Relaxed crystal structures

AuInSe2 (R-3m), relaxed in HSE06:
{"group": "R-3m", "cell": {"a": 4.09, "c": 22.953}, "sites": [["Au", "3a", 0, 0, 0], ["In", "3b", 0, 0, 0.5], ["Se", "6c", 0, 0, 0.1049]]}

TlAuS2 (C2/m), relaxed in HSE06:
{"group": "C2/m", "cell": {"a": 9.635, "b": 3.534, "c": 8.792, "beta": 130.25}, "sites": [["Au", "2a", 0, 0, 0], ["Tl", "2d", 0, 0.5, 0.5], ["S", "4i", 0.3794, 0, 0.7696]]}

TlAuS2 (Imma), relaxed in HSE06:
{"group": "Imma", "cell": {"a": 13.104, "b": 6.525, "c": 4.383}, "sites": [["Tl", "4e", 0, 0.25, 0.8988], ["Au", "4c", 0.25, 0.25, 0.25], ["S", "8f", 0.3512, 0, 0]]}

TlAuS2 (Cmcm), relaxed in HSE06:
{"group": "Cmcm", "cell": {"a": 4.963, "b": 14.257, "c": 6.982}, "sites": [["Tl", "4c", 0, 0.693, 0.25], ["Au", "4c", 0, -0.0031, 0.25], ["S", "8f", 0, 0.1103, 0.006]]}

TlAuS2 (Pnnm), relaxed in HSE06:
{"group": "Pnnm", "cell": {"a": 7.626, "b": 8.11, "c": 3.521}, "sites": [["Tl", "2a", 0, 0, 0], ["Au", "2d", 0, 0.5, 0.5], ["S", "4g", 0.1553, 0.3743, 0]]}

TlAuS2 (Pmmm), relaxed in HSE06:
{"group": "Pmmm", "cell": {"a": 10.755, "b": 11.231, "c": 3.508}, "sites": [["Au", "1c", 0, 0, 0.5], ["Au", "1f", 0.5, 0.5, 0], ["Au", "1b", 0.5, 0, 0], ["Au", "1e", 0, 0.5, 0], ["Tl", "4y", 0.2554, 0.2593, 0], ["S", "2i", 0.145, 0, 0], ["S", "2l", 0.3543, 0.5, 0.5], ["S", "2p", 0.5, 0.1403, 0.5], ["S", "2n", 0, 0.3596, 0.5]]}

TlAuTe2 (Cmcm), relaxed in HSE06:
{"group": "Cmcm", "cell": {"a": 5.211, "b": 15.255, "c": 7.94}, "sites": [["Tl", "4c", 0, 0.6901, 0.25], ["Au", "4c", 0, -0.0035, 0.25], ["Te", "8f", 0, 0.1155, 0.0057]]}

TlAuTe2 (P4/mbm), relaxed in HSE06:
{"group": "P4/mbm", "cell": {"a": 8.238, "c": 3.95}, "sites": [["Tl", "2a", 0, 0, 0], ["Au", "2d", 0, 0.5, 0], ["Te", "4h", 0.1528, 0.6528, 0.5]]}

TlAuS2 (P4212), relaxed in HSE06:
{"group": "P42_12", "cell": {"a": 7.754, "c": 3.505}, "sites": [["Tl", "2c", 0, 0.5, 0.1614], ["Au", "2a", 0, 0, 0], ["S", "4f", 0.3569, 0.3569, 0.5]]}

TlAuS2 (Pmna), relaxed in r2SCAN:
{"group": "Pmna", "cell": {"a": 10.767, "b": 3.507, "c": 10.767}, "sites": [["Au", "2a", 0, 0, 0], ["Au", "2b", 0.5, 0, 0], ["Tl", "4g", 0.25, 0.1059, 0.25], ["S", "4h", 0, 0.5003, 0.1473], ["S", "4f", 0.3527, 0.5, 0]]}

TlAuS2 (P4212), relaxed in r2SCAN:
{"group": "P42_12", "cell": {"a": 7.615, "c": 3.508}, "sites": [["Tl", "2c", 0, 0.5, 0.1094], ["Au", "2a", 0, 0, 0], ["S", "4f", 0.3527, 0.3527, 0.5]]}

TlAuS2 (P4bm), relaxed in HSE06:
{"group": "P4bm", "cell": {"a": 7.75, "c": 3.504}, "sites": [["Tl", "2a", 0, 0, 0.155], ["Au", "2b", 0.5, 0, 0.0015], ["S", "4c", 0.1433, 0.6433, 0.5018]]}
